Relaxed point defects in SrThV2O8 (I-4m2)

Each is one defect in a periodic cell, named by the atoms that it adds and removes. Nearby atoms may have rearranged, and its site needn't be the most stable one. Unless it was free, the lattice is the bulk crystal's, which may come from another functional.

O in place of one Th atom (O33Sr4Th3V8, charge -2), loosely relaxed in r2SCAN:
48
Lattice="0 7.4139 -6.4837 7.4139 0 -6.4837 -7.4139 0 -6.4837" pbc="T T T"
O 0.148 6.033 -17.187
V 0.067 7.406 -16.119
V -0.09 3.848 -14.589
Th 3.749 7.309 -14.624
Th -3.649 7.398 -14.626
O -3.525 5.069 -14.021
O 0.233 5.299 -13.903
O -0.593 2.6 -13.335
Sr 0.019 0.127 -12.847
O -1.335 3.702 -12.484
O -2.387 7.342 -12.503
O 5.02 7.273 -12.476
O -4.96 7.352 -12.521
O -2.64 3.346 -12.154
O 2.43 3.572 -12.14
V -3.678 7.327 -11.388
V 3.723 7.353 -11.369
O 0.03 1.283 -10.656
O 0.128 6.221 -10.642
O -3.656 1.231 -10.251
O 3.77 1.207 -10.281
O -3.693 6.038 -10.254
O 3.648 6.08 -10.214
Sr 3.625 3.639 -9.957
Sr -3.526 3.632 -9.835
O 6.071 3.945 -9.294
O -6.2 3.484 -9.159
O -1.115 3.797 -9.143
O -1.367 0.01 -8.631
O 1.477 0.14 -8.618
O 1.792 3.785 -8.315
V 0.052 3.786 -7.968
O 3.746 2.213 -7.732
O -3.558 2.256 -7.656
O -3.679 5.03 -7.655
O -0.142 2.48 -6.861
V 3.201 3.634 -6.942
O -0.127 5.074 -6.833
V -3.636 3.643 -6.606
Sr 0.029 0.042 -6.382
O 2.455 0.017 -6.022
O 2.264 3.64 -5.494
O -2.329 3.706 -5.468
Th -0.061 3.758 -4.8
O -0.065 1.469 -4.24
V 0.039 0.111 -3.16
O -1.362 0.045 -2.116
O 1.422 0.176 -2.09

O in place of one Th atom (O33Sr4Th3V8, charge -4), loosely relaxed in r2SCAN:
48
Lattice="0 7.4139 -6.4837 7.4139 0 -6.4837 -7.4139 0 -6.4837" pbc="T T T"
O -0.008 5.989 -17.218
V -0.003 7.333 -16.129
O -1.424 7.397 -15.098
O 1.413 7.401 -15.102
V 0.107 3.667 -14.686
O -3.677 5.117 -14.149
O 3.771 5.16 -14.086
O 0.185 2.243 -13.818
O 0.088 5.054 -13.758
Sr -0.01 0.042 -12.884
Sr -0.012 7.284 -12.875
O -5.005 7.395 -12.476
O 2.514 3.765 -12.055
O -2.253 3.058 -12.037
O -2.368 4.542 -11.939
O 0.007 1.213 -10.657
O -0.017 6.147 -10.64
O 3.755 6.145 -10.251
O -3.785 1.296 -10.199
O 3.698 1.318 -10.243
O -3.767 6.173 -10.191
Sr -3.549 3.734 -9.833
Sr 3.686 3.729 -9.835
O -6.028 3.722 -9.421
O 6.18 3.651 -9.345
O 1.427 3.684 -9.022
O -1.367 3.637 -8.927
O 1.431 7.34 -8.623
Th -3.713 0.023 -8.105
Th 3.701 0.039 -8.107
V 0.062 3.669 -8.065
O -3.693 2.308 -7.592
O 3.756 2.342 -7.639
O 0.097 2.365 -6.875
O 0.063 4.982 -6.885
V -3.607 3.737 -6.583
V 3.771 3.745 -6.575
O -2.431 0.022 -5.976
O 2.411 0.019 -5.992
O 4.984 0.073 -5.982
O 2.418 3.708 -5.561
O -2.256 3.706 -5.497
V -3.727 0.016 -4.861
V 3.693 0.031 -4.864
Th 0.035 3.675 -4.887
O 0.037 1.37 -4.247
V 0.007 0.032 -3.152
O -1.424 0.002 -2.134

O in place of one Th atom (O33Sr4Th3V8, charge -3, atomic moments summing to 0.9 μB), loosely relaxed in r2SCAN:
48
Lattice="0 7.4139 -6.4837 7.4139 0 -6.4837 -7.4139 0 -6.4837" pbc="T T T"
O -0.002 6.009 -17.216
V 0.016 7.362 -16.132
O 1.432 7.377 -15.095
V -0.013 3.709 -14.684
Th 3.72 7.396 -14.612
O -3.633 5.07 -14.109
O 3.722 5.129 -14.085
O -0.117 2.333 -13.731
O -0.131 5.086 -13.741
Sr 0.012 0.062 -12.892
Sr 0.011 7.349 -12.891
O -4.981 7.377 -12.493
O -2.414 7.401 -12.476
O 2.468 3.723 -12.069
O -2.094 3.011 -12.032
O -2.125 4.387 -11.97
V -3.706 7.401 -11.359
O 0.059 1.24 -10.654
O 0.05 6.169 -10.655
O -3.726 1.307 -10.239
O 3.711 1.273 -10.236
O -3.72 6.108 -10.239
O 3.725 6.146 -10.229
Sr 3.645 3.707 -9.85
Sr -3.614 3.709 -9.73
O 6.121 3.701 -9.39
O -6.082 3.712 -9.336
O -1.367 3.691 -8.959
O 1.411 3.714 -9.023
O -1.415 0.038 -8.633
O -1.413 7.388 -8.635
Th -3.693 0.024 -8.118
V 0.049 3.704 -8.073
O -3.705 2.291 -7.598
O 3.76 2.341 -7.631
O 0.095 2.407 -6.866
O 0.077 5.004 -6.868
V -3.64 3.712 -6.573
V 3.818 3.705 -6.593
O 2.435 0.026 -6.008
O 4.998 0.023 -5.995
O -2.286 3.704 -5.497
O 2.531 3.705 -5.518
V 3.71 0.013 -4.875
Th 0.019 3.706 -4.89
O 0.009 1.403 -4.25
V 0.018 0.05 -3.166
O 1.435 0.03 -2.13

O in place of one Th atom (O33Sr4Th3V8, charge -5, atomic moments summing to 0.8 μB), loosely relaxed in r2SCAN:
48
Lattice="0 7.4139 -6.4837 7.4139 0 -6.4837 -7.4139 0 -6.4837" pbc="T T T"
O 0.017 6.012 -17.206
V 0 7.361 -16.117
V 0.002 3.704 -14.672
Th -3.704 7.409 -14.577
Th 3.708 7.41 -14.598
O -3.676 5.117 -14.082
O 3.693 5.12 -14.082
O -0.021 2.283 -13.794
O 0.027 5.124 -13.796
Sr 0.009 0.068 -12.879
Sr -0.004 7.338 -12.88
O -4.992 7.393 -12.509
O 4.999 7.393 -12.489
O -2.474 3.671 -12.037
O 2.474 3.728 -12.033
O -0.045 3.715 -11.347
V -3.705 7.41 -11.348
V 3.709 7.41 -11.348
O -0.024 1.232 -10.659
O 0.039 6.18 -10.658
O -3.719 1.286 -10.206
O 3.722 1.284 -10.186
O -3.716 6.123 -10.185
O 3.724 6.12 -10.206
Sr -3.636 3.71 -9.816
Sr 3.633 3.697 -9.813
O -6.099 3.686 -9.359
O 6.1 3.723 -9.357
O -1.434 3.676 -8.876
O 1.408 3.723 -8.915
O -1.413 0.008 -8.61
O 1.416 0.032 -8.614
O -1.412 7.376 -8.614
O 1.419 7.407 -8.609
V -0.003 3.7 -8.02
O -3.742 2.287 -7.594
O 3.71 2.288 -7.602
O -0.014 5.015 -6.851
O 0.022 2.389 -6.847
V -3.656 3.705 -6.577
V 3.653 3.7 -6.578
O -2.417 0.01 -6.025
O 2.419 0.014 -6.005
O -2.307 3.691 -5.486
O 2.306 3.721 -5.487
Th 0 3.706 -4.858
O -0.016 1.4 -4.239
V 0.006 0.052 -3.148

O in place of one V atom (O33Sr4Th4V7, charge +1, atomic moments summing to 1.7 μB), loosely relaxed in r2SCAN:
48
Lattice="0 7.4139 -6.4837 7.4139 0 -6.4837 -7.4139 0 -6.4837" pbc="T T T"
Sr 0.015 7.364 -19.358
O -0.339 5.99 -17.113
O -1.098 7.046 -16.601
O -1.376 6.91 -15.263
Th -3.765 7.406 -14.601
V -0.012 3.618 -14.536
O -3.793 5.094 -14.015
O 3.693 5.098 -14.013
O 0.018 4.957 -13.441
O -0.012 2.408 -13.275
Sr -0.008 7.406 -13.097
V 3.691 3.719 -12.975
O -2.414 7.362 -12.569
O 4.979 7.412 -12.524
O 2.314 3.715 -11.932
O -2.358 3.762 -11.943
Th -0.001 3.861 -11.35
O 0.015 6.085 -10.804
O 3.577 6.137 -10.267
O -3.692 1.272 -10.224
O 3.861 1.295 -10.239
O -3.723 6.164 -10.203
O 0.932 1.028 -9.986
Sr -3.729 3.718 -9.729
Sr 3.691 3.717 -9.727
O -1.28 3.67 -9.285
O -6.161 3.615 -9.204
O 6.111 3.568 -9.169
O 1.26 3.762 -9.245
O 1.33 0.435 -8.926
Th 3.833 0.034 -8.123
V -0.022 3.714 -8.101
O -3.704 2.339 -7.524
O 3.686 2.346 -7.517
O -0.015 2.42 -6.975
O -0.041 4.984 -6.941
V 3.665 3.727 -6.481
O 2.425 0.043 -6.109
O -4.982 0.057 -5.989
O -2.348 3.714 -5.445
O 2.29 3.723 -5.433
V -3.66 0.013 -4.889
V 3.67 0.008 -4.906
Th -0.05 3.681 -4.842
O -0.004 1.378 -4.316
V 0.018 0.034 -3.255
O -1.324 0.016 -2.183
O 1.365 0.04 -2.193

O in place of one V atom (O33Sr4Th4V7, charge +3), loosely relaxed in r2SCAN:
48
Lattice="0 7.4139 -6.4837 7.4139 0 -6.4837 -7.4139 0 -6.4837" pbc="T T T"
O -0.756 6.764 -16.367
O 0.456 6.327 -16.213
O -1.311 7.268 -15.268
V 0.052 3.807 -14.61
Th -3.924 7.271 -14.585
Th 3.773 7.236 -14.45
O -3.616 4.986 -13.993
O 0.055 5.112 -13.468
O 0.042 2.536 -13.445
Sr -0.114 0.115 -12.942
O 2.357 7.277 -12.563
O -5.169 6.968 -12.446
O 4.924 7.289 -12.4
O -2.261 3.59 -11.933
O 2.381 3.677 -11.922
Th 0.059 3.927 -11.387
V -3.912 7.218 -11.351
V 3.575 7.297 -11.316
O 0.634 1.454 -10.76
O -0.142 6.17 -10.777
O -3.852 1.152 -10.184
O 3.039 1.185 -10.219
O 3.586 6.034 -10.163
O -3.693 6.057 -10.132
O 1.42 1.115 -9.812
Sr -3.64 3.58 -9.719
Sr 3.764 3.613 -9.71
O -1.196 3.693 -9.287
O -6.08 3.79 -9.277
O 6.205 3.826 -9.295
O 1.326 3.992 -9.241
V 0.049 3.827 -8.115
O -3.772 2.161 -7.498
O 3.747 2.19 -7.531
O -3.586 4.952 -7.5
O 0.168 2.482 -7.035
O -0.083 5.039 -6.857
Sr -0.116 0.099 -6.489
V -3.665 3.556 -6.469
V 3.779 3.586 -6.491
O -2.616 0.03 -5.933
O 2.403 3.632 -5.453
O -2.29 3.474 -5.433
Th 0.082 3.653 -4.912
O -0.018 1.431 -4.302
V -0.101 0.091 -3.231
O 1.235 0.011 -2.155
O -1.49 0.154 -2.198

O in place of one V atom (O33Sr4Th4V7, charge -1), loosely relaxed in r2SCAN:
48
Lattice="0 7.4139 -6.4837 7.4139 0 -6.4837 -7.4139 0 -6.4837" pbc="T T T"
O -0.037 6.087 -17.179
O 1.414 7.391 -15.146
V -0.061 3.753 -14.577
Th -3.698 7.404 -14.591
Th 3.737 7.385 -14.595
O 3.673 5.068 -13.991
O -0.071 2.45 -13.464
O -0.07 5.048 -13.453
V 3.654 3.683 -12.955
O -4.964 7.404 -12.485
O -2.4 7.388 -12.495
O 2.447 7.392 -12.487
O -2.412 3.745 -12.076
O 2.321 3.712 -11.868
V -3.685 7.399 -11.35
Th -0.146 3.728 -11.267
V 3.727 7.396 -11.349
O 0.129 1.369 -10.775
O 0.088 6.107 -10.747
O -3.705 1.261 -10.216
O 3.722 1.27 -10.217
O -3.699 6.114 -10.216
O 3.744 6.11 -10.207
V 0.032 0.052 -9.694
Sr -3.728 3.682 -9.732
Sr 3.686 3.679 -9.726
O -1.377 3.626 -9.624
O -6.175 3.765 -9.219
O 6.068 3.763 -9.241
O 1.226 3.495 -8.915
O -1.359 0.11 -8.665
O 0.205 3.493 -8.041
O 3.679 2.285 -7.564
O 3.56 5.071 -7.57
O -3.79 2.305 -7.513
O 0.296 2.454 -7.176
O 0.146 5.032 -6.674
Sr -7.383 0.01 -6.493
Sr 0.03 0.012 -6.49
V 3.606 3.677 -6.538
O 5.013 0.004 -6.002
O -2.374 3.636 -5.461
O 2.312 3.594 -5.413
Th -0.015 3.811 -4.893
O 0 1.409 -4.35
V 0.028 0.071 -3.258
O -1.357 0.049 -2.226
O 1.401 0.105 -2.212

O in place of one V atom (O33Sr4Th4V7, charge -3), loosely relaxed in r2SCAN:
48
Lattice="0 7.4139 -6.4837 7.4139 0 -6.4837 -7.4139 0 -6.4837" pbc="T T T"
O -0.25 5.931 -17.092
O -1.57 6.31 -16.579
O -1.543 6.825 -15.214
O 1.721 7.353 -14.982
V 0.054 3.717 -14.607
Th -3.775 7.39 -14.604
O 3.688 5.024 -14.012
O -3.78 5.087 -14.004
O 0.096 2.385 -13.582
O 0.047 4.971 -13.442
V -3.724 3.722 -12.963
Sr -0.028 0.1 -12.643
O 4.938 7.232 -12.504
O -4.946 7.384 -12.456
O 2.4 3.673 -11.914
O -2.359 3.757 -11.94
Th 0.02 3.673 -11.31
V 3.71 7.406 -11.307
O -0.123 1.733 -10.928
O 0.053 6.123 -10.761
O 3.838 1.326 -10.299
O -3.539 6.109 -10.299
O 3.352 6.13 -10.199
O -3.529 1.266 -10.148
Sr -3.662 3.698 -9.726
Sr 3.747 3.744 -9.723
O -6.077 3.713 -9.281
O 6.149 3.625 -9.226
O 1.338 3.785 -9.153
O -1.283 3.928 -9.143
Th 3.663 0.005 -8.123
V 0.03 3.818 -8.06
O -3.667 2.31 -7.528
O 3.756 2.383 -7.534
O -0.057 2.486 -6.975
O 0.107 5.065 -6.871
Sr 0.092 0.003 -6.804
V -3.673 3.679 -6.484
O -2.368 0.031 -6.111
O 2.389 0.252 -5.834
O -2.301 3.732 -5.437
O 2.335 3.672 -5.415
V -3.601 0.01 -4.898
Th 0.004 3.697 -4.833
O -0.029 1.428 -4.301
V 0.02 0.059 -3.237
O -1.33 0.015 -2.2
O 1.373 0.098 -2.151

O in place of one V atom (O33Sr4Th4V7, charge -5), loosely relaxed in r2SCAN:
48
Lattice="0 7.4139 -6.4837 7.4139 0 -6.4837 -7.4139 0 -6.4837" pbc="T T T"
Sr 0.056 7.399 -18.597
O -1.719 7.06 -16.797
O -1.724 7.099 -15.342
V -0.054 3.586 -14.57
Th -3.853 7.397 -14.575
Th 3.715 7.406 -14.525
O 3.594 5.018 -14.054
O -3.839 5.067 -13.944
O 0.063 4.945 -13.522
O -0.215 2.328 -13.445
V 3.673 3.707 -12.965
O 5.058 7.286 -12.587
O -2.313 7.369 -12.586
O -2.399 3.736 -11.896
O 2.324 3.685 -11.922
O 5.013 3.836 -11.912
Th -0.036 3.739 -11.312
V 3.919 7.346 -11.2
O -6.733 5.51 -10.816
O 0.117 6.097 -10.844
O 0.184 1.861 -10.725
O 3.949 1.355 -10.326
O -3.541 6.101 -10.29
O -3.724 1.288 -10.134
O 3.362 6.098 -10.108
Sr -3.803 3.713 -9.736
Sr 3.646 3.717 -9.716
O 6.074 3.679 -9.234
O -1.393 3.91 -9.214
O -6.131 3.329 -9.109
O 1.266 3.951 -9.129
O 1.772 0.136 -8.504
V -0.089 3.831 -8.096
O 3.826 2.372 -7.585
O -3.66 2.322 -7.495
O -0.106 2.472 -7.046
O -0.119 5.096 -6.963
Sr 0.163 0.008 -6.821
V 3.684 3.663 -6.479
O 2.58 0.026 -5.86
O -4.891 0.065 -5.933
O 2.333 3.45 -5.469
V -3.533 0.011 -4.873
Th -0.006 3.725 -4.835
O 0.061 1.359 -4.393
V 0.047 0.033 -3.298
O -1.383 0.012 -2.412
O 1.318 0.078 -2.122

O in place of one V atom (O33Sr4Th4V7, charge +2, atomic moments summing to 0.8 μB), loosely relaxed in r2SCAN:
48
Lattice="0 7.4139 -6.4837 7.4139 0 -6.4837 -7.4139 0 -6.4837" pbc="T T T"
O -0.278 6.067 -17.092
O -1.116 6.985 -16.571
O -1.335 6.851 -15.257
V -0.005 3.617 -14.568
O -3.798 5.118 -14.013
O 3.726 5.113 -13.998
O 0.041 4.958 -13.472
O -0.022 2.403 -13.31
V 3.711 3.727 -12.967
Sr -0.021 7.377 -13.015
O -2.44 7.371 -12.545
O -2.351 3.787 -11.953
O 2.327 3.72 -11.935
Th -0.004 3.855 -11.394
O 0.03 6.064 -10.802
O -3.704 1.285 -10.196
O 3.809 1.299 -10.201
O -3.764 6.178 -10.166
O 3.587 6.161 -10.248
O 0.839 1.135 -9.992
Sr -3.72 3.734 -9.727
Sr 3.705 3.737 -9.727
O -1.271 3.654 -9.305
O 1.264 3.712 -9.268
O -6.155 3.594 -9.236
O 6.128 3.601 -9.215
O 1.236 0.507 -9.016
O -1.317 7.398 -8.667
Th -3.802 0.02 -8.074
Th 3.882 0.032 -8.077
V -0.018 3.692 -8.123
O -3.695 2.346 -7.517
O 3.703 2.355 -7.52
O -0.008 2.373 -7.018
O -0.029 4.943 -6.936
V 3.672 3.74 -6.488
Sr 0.009 7.351 -6.461
O 2.436 0.056 -6.12
O 4.995 0.021 -5.994
O -5.017 0.082 -5.944
O -2.323 3.714 -5.439
O 2.294 3.712 -5.441
V -3.683 0.02 -4.856
V 3.658 0.031 -4.884
Th -0.027 3.596 -4.874
O 0.002 1.337 -4.324
V 0.025 0.002 -3.254
O 1.362 0.019 -2.183

O in place of one V atom (O33Sr4Th4V7, charge -2, atomic moments summing to 0.9 μB), loosely relaxed in r2SCAN:
48
Lattice="0 7.4139 -6.4837 7.4139 0 -6.4837 -7.4139 0 -6.4837" pbc="T T T"
O -0.07 6.088 -16.957
O -1.301 6.454 -16.54
O -1.366 6.901 -15.261
V 0.016 3.757 -14.636
Th -3.816 7.381 -14.57
Th 3.659 7.398 -14.6
O 3.64 5.01 -14.006
O -3.764 5.08 -14.015
O 0.022 2.408 -13.627
O 0.018 5.002 -13.473
Sr -0.014 0.116 -12.761
O -2.377 7.396 -12.621
O -4.959 7.372 -12.459
O 4.977 7.214 -12.45
O 2.367 3.649 -11.916
O -2.388 3.744 -11.934
V -3.6 7.391 -11.388
Th -0.016 3.652 -11.329
V 3.731 7.395 -11.294
O -0.149 1.694 -10.962
O 0.038 6.12 -10.76
O 3.867 1.292 -10.312
O -3.563 6.088 -10.297
O 3.493 6.108 -10.165
O -3.516 1.245 -10.118
Sr -3.698 3.681 -9.725
Sr 3.693 3.684 -9.723
O -6.118 3.726 -9.315
O 6.123 3.747 -9.286
O 1.297 3.795 -9.15
O -1.314 3.917 -9.144
O 1.703 0.016 -8.473
V -0.008 3.819 -8.061
O -3.691 2.289 -7.519
O 3.758 2.364 -7.528
O -0.086 2.477 -6.973
O 0.06 5.051 -6.843
Sr 0.116 0.015 -6.695
V -3.703 3.667 -6.479
V 3.675 3.709 -6.485
O 2.401 0.205 -5.812
O 2.304 3.65 -5.435
O -2.324 3.745 -5.435
Th -0.017 3.64 -4.873
O -0.042 1.413 -4.323
V 0.01 0.046 -3.241
O -1.323 0.002 -2.197
O 1.372 0.081 -2.152

O in place of one V atom (O33Sr4Th4V7, charge -4, atomic moments summing to 0.9 μB), loosely relaxed in r2SCAN:
48
Lattice="0 7.4139 -6.4837 7.4139 0 -6.4837 -7.4139 0 -6.4837" pbc="T T T"
Sr 0.053 7.374 -18.995
O -1.472 7.228 -16.475
O -1.523 7.279 -15.126
V -0.039 3.652 -14.614
O 3.59 5.044 -14.034
O -3.846 5.107 -13.996
O -0.158 2.342 -13.543
O 0.064 4.959 -13.507
Sr 0.154 7.399 -13.166
V 3.672 3.707 -12.976
O -2.326 7.355 -12.559
O 5.025 7.327 -12.467
O 2.328 3.639 -11.927
O -2.399 3.799 -11.933
Th -0.043 3.653 -11.351
V 3.817 7.402 -11.23
O -6.9 5.593 -10.972
O -0.094 1.704 -10.886
O 0.076 6.047 -10.767
O 3.972 1.334 -10.282
O -3.589 6.119 -10.275
O -3.735 1.307 -10.12
O 3.561 6.098 -10.13
Sr -3.776 3.73 -9.748
Sr 3.661 3.703 -9.731
V 0.03 7.387 -9.706
O 6.077 3.758 -9.256
O -6.123 3.453 -9.178
O 1.267 3.742 -9.206
O -1.384 3.804 -9.245
O -1.353 7.362 -8.729
O 1.747 0.135 -8.45
Th -3.838 0.013 -8.058
Th 3.703 0.009 -8.07
V -0.077 3.716 -8.14
O 3.826 2.384 -7.57
O -3.656 2.327 -7.521
O -0.07 5.033 -7.079
O -0.131 2.41 -7.023
V 3.682 3.708 -6.504
O -4.897 0.125 -5.941
O 2.483 0.042 -5.792
O 2.342 3.502 -5.482
O -2.401 3.827 -5.447
V -3.551 0.02 -4.867
Th -0.01 3.712 -4.877
O 0.021 1.312 -4.287
O 1.359 0.009 -2.081

Sr in place of one O atom (O31Sr5Th4V8, charge +2), loosely relaxed in r2SCAN:
48
Lattice="0 7.4139 -6.4837 7.4139 0 -6.4837 -7.4139 0 -6.4837" pbc="T T T"
O 0.115 6.041 -17.351
V 0.057 7.41 -16.286
O -1.347 7.388 -15.318
Th 3.632 7.369 -14.654
V 0.011 3.774 -14.576
O 3.669 5.077 -14.025
O -3.695 5.029 -13.894
O 0.077 2.487 -13.451
O -0.011 5.033 -13.421
V 3.655 3.716 -12.974
Sr -0.037 7.407 -12.979
O 4.842 7.327 -12.558
Sr -5.383 5.953 -12.39
O -2.259 3.586 -11.898
O 2.317 3.743 -11.907
V 3.579 7.412 -11.416
Th 0.04 3.736 -11.31
O 0.067 1.376 -10.822
O 0.139 6.017 -10.689
O -3.735 6.156 -10.397
O -3.743 1.321 -10.31
O 3.601 6.176 -10.227
O 3.886 1.387 -10.1
Sr -3.708 3.738 -9.725
Sr 3.667 3.755 -9.694
V 0.121 7.338 -9.605
O -6.166 3.787 -9.287
O -1.296 3.721 -9.215
O 6.103 3.719 -9.208
O 1.264 3.664 -9.146
O 1.367 0.011 -8.71
O -1.344 7.328 -8.724
O 1.412 7.308 -8.386
Th -3.56 0.149 -8.288
V -0.046 3.703 -8.05
O -3.804 2.363 -7.56
O 3.798 2.236 -7.535
O -0.093 2.417 -6.901
O -0.001 5.005 -6.897
Sr 7.055 0.217 -6.515
V 3.813 3.563 -6.477
O -2.45 0.117 -6.321
O 2.322 0.011 -6.067
O 2.386 3.641 -5.477
O -2.385 3.683 -5.441
V -3.2 0.159 -4.753
Th -0.164 3.527 -4.78
O 0.12 1.304 -4.161

Sr in place of one O atom (O31Sr5Th4V8, charge +4), loosely relaxed in r2SCAN:
48
Lattice="0 7.4139 -6.4837 7.4139 0 -6.4837 -7.4139 0 -6.4837" pbc="T T T"
O 0.054 5.96 -17.393
V -0.089 7.318 -16.329
O -1.461 7.33 -15.285
O 1.289 7.329 -15.313
V 0.056 3.613 -14.626
O 3.579 5.145 -13.993
O -3.751 5.219 -13.848
O 0.068 2.322 -13.489
O 0.072 4.89 -13.475
Sr -0.145 7.287 -13.11
Sr 6.977 7.39 -13.089
V -3.634 3.703 -12.964
V 3.696 3.757 -12.967
O 4.726 7.399 -12.55
O -2.261 3.688 -11.947
O 2.372 3.665 -11.897
O -4.983 3.822 -11.87
Sr -5.079 6.238 -11.935
Th 0.07 3.597 -11.376
O -0.017 1.225 -10.912
O 0.177 5.947 -10.736
O -3.762 1.39 -10.265
O -3.394 6.319 -10.193
O 3.493 6.259 -10.209
O 3.962 1.434 -10.12
Sr -3.594 3.782 -9.679
Sr 3.73 3.872 -9.701
V 0.062 7.277 -9.718
O -6.126 3.582 -9.356
O 1.351 3.486 -9.259
O 6.161 3.617 -9.267
O -1.18 3.763 -9.234
O -1.45 7.208 -8.883
Th -3.653 0.187 -8.283
V 0.106 3.666 -8.107
Th 3.442 0.032 -8.022
O -3.691 2.376 -7.538
O 3.703 2.356 -7.531
O -0.034 2.374 -6.954
O 0.275 4.97 -6.949
O -2.77 0.14 -5.968
O 2.176 0.165 -5.985
O -2.323 3.82 -5.47
V 3.489 0.093 -4.89
Th -0.082 3.539 -4.892
O -0.61 1.072 -4.404
V -2.468 0.281 -4.289
O 1.331 0.068 -2.094

Sr in place of one O atom (O31Sr5Th4V8, charge +3, atomic moments summing to 0.9 μB), loosely relaxed in r2SCAN:
48
Lattice="0 7.4139 -6.4837 7.4139 0 -6.4837 -7.4139 0 -6.4837" pbc="T T T"
O 0.076 5.927 -17.395
V -0.068 7.293 -16.339
O -1.447 7.315 -15.304
O 1.308 7.306 -15.32
V 0.041 3.588 -14.632
O 3.593 5.154 -13.976
O -3.761 5.234 -13.852
O 0.009 2.318 -13.474
O 0.094 4.877 -13.503
Sr -0.146 7.262 -13.087
Sr 6.984 7.35 -13.146
V -3.654 3.732 -12.957
V 3.696 3.764 -12.959
O -2.278 3.72 -11.945
O 2.364 3.671 -11.897
O -5.004 3.864 -11.861
Sr -5.051 6.31 -11.895
Th 0.054 3.606 -11.373
O 0.022 1.197 -10.931
O 0.121 5.91 -10.793
O -3.759 1.412 -10.264
O -3.396 6.328 -10.166
O 3.496 6.266 -10.224
O 3.889 1.439 -10.134
Sr -3.609 3.81 -9.674
Sr 3.72 3.875 -9.7
V 0.163 7.241 -9.726
O -6.131 3.507 -9.349
O 1.341 3.488 -9.26
O 6.148 3.639 -9.272
O -1.204 3.688 -9.242
O -1.494 7.363 -8.921
Th -3.664 0.191 -8.274
Th 3.503 0.049 -8.054
V 0.084 3.626 -8.113
O -3.693 2.398 -7.54
O 3.685 2.391 -7.523
O -0.022 2.331 -6.966
O 0.217 4.92 -6.957
O 4.747 0.013 -6.058
O -2.743 0.133 -5.961
O 2.192 0.186 -5.988
O -2.323 3.809 -5.461
V 3.5 0.114 -4.892
Th -0.075 3.488 -4.889
O -0.634 1.088 -4.414
V -2.429 0.332 -4.248
O 1.397 0.033 -1.972

Th in place of one O atom (O31Sr4Th5V8, charge +2), loosely relaxed in r2SCAN:
48
Lattice="0 7.4139 -6.4837 7.4139 0 -6.4837 -7.4139 0 -6.4837" pbc="T T T"
O 0.301 6.093 -17.495
V 0.123 7.392 -16.302
O -1.295 7.232 -15.361
V 0.005 3.81 -14.572
O 3.671 5.117 -14.067
O -3.607 5.159 -13.959
O 0.139 2.526 -13.448
O -0.051 5.049 -13.396
V -3.539 3.571 -12.959
V 3.675 3.759 -12.99
Sr -0.005 7.383 -12.954
Th -5.388 5.755 -12.644
O 4.813 7.267 -12.519
O -2.228 3.62 -11.862
O 2.337 3.78 -11.911
Th 0.058 3.747 -11.311
O 0.06 1.408 -10.771
O -3.934 6.086 -10.728
O 0.145 6 -10.645
O -3.704 1.343 -10.293
O 3.488 6.194 -10.211
O 3.811 1.345 -10.124
Sr -3.735 3.75 -9.747
Sr 3.681 3.769 -9.699
V 0.148 7.292 -9.53
O -6.173 3.865 -9.275
O -1.319 3.678 -9.238
O 6.108 3.681 -9.212
O 1.266 3.645 -9.097
O 1.399 0.02 -8.684
O -1.359 7.32 -8.71
Th -3.475 0.164 -8.288
O 1.408 7.201 -8.22
Th 3.627 0.016 -8.112
V -0.089 3.632 -8.068
O 3.764 2.254 -7.578
O -3.786 2.407 -7.571
O -0.144 2.361 -6.907
O -0.027 4.963 -6.907
Sr 6.971 0.342 -6.475
O -2.374 0.293 -6.287
O 2.315 0.094 -6.071
O 2.289 3.601 -5.471
O -2.369 3.717 -5.452
V 3.545 0.019 -4.903
V -3.289 0.172 -4.832
Th -0.14 3.434 -4.762
O 0.231 1.267 -4.07

Th in place of one O atom (O31Sr4Th5V8, charge +4), loosely relaxed in r2SCAN:
48
Lattice="0 7.4139 -6.4837 7.4139 0 -6.4837 -7.4139 0 -6.4837" pbc="T T T"
O 0.277 6.083 -17.486
V 0.087 7.393 -16.306
O -1.331 7.234 -15.381
V 0.05 3.804 -14.573
Th 3.587 7.362 -14.638
O 3.625 5.109 -14.09
O -3.692 5.035 -13.856
O 0.239 2.534 -13.448
O -0.041 5.036 -13.397
V -3.493 3.516 -12.965
V 3.671 3.782 -12.992
Sr -0.037 7.367 -12.943
Th -5.454 5.873 -12.592
O 4.753 7.087 -12.53
O -2.198 3.566 -11.892
O 2.36 3.809 -11.899
Th 0.123 3.748 -11.295
O 0.036 1.397 -10.768
O -3.929 6.113 -10.703
O 0.199 5.996 -10.625
O -3.611 1.37 -10.382
O 3.367 6.259 -10.173
O 3.805 1.366 -10.121
Sr -3.709 3.784 -9.746
Sr 3.685 3.8 -9.711
V 0.163 7.273 -9.508
O -6.18 3.868 -9.34
O 6.11 3.647 -9.17
O -1.285 3.698 -9.217
O 1.291 3.571 -9.082
O 1.353 0.016 -8.7
O -1.361 7.27 -8.747
Th -3.496 0.295 -8.34
O 1.41 7.213 -8.16
V -0.06 3.61 -8.051
O -3.8 2.438 -7.584
O 3.995 2.2 -7.527
O -0.163 2.358 -6.873
O 0.034 4.951 -6.892
Sr 6.847 0.42 -6.486
O -2.437 0.257 -6.331
O 2.303 0.206 -6.117
O 2.408 3.677 -5.561
O -2.376 3.751 -5.449
V 3.51 0.01 -4.938
V -3.278 0.194 -4.823
Th -0.226 3.408 -4.73
O 0.218 1.251 -4.037
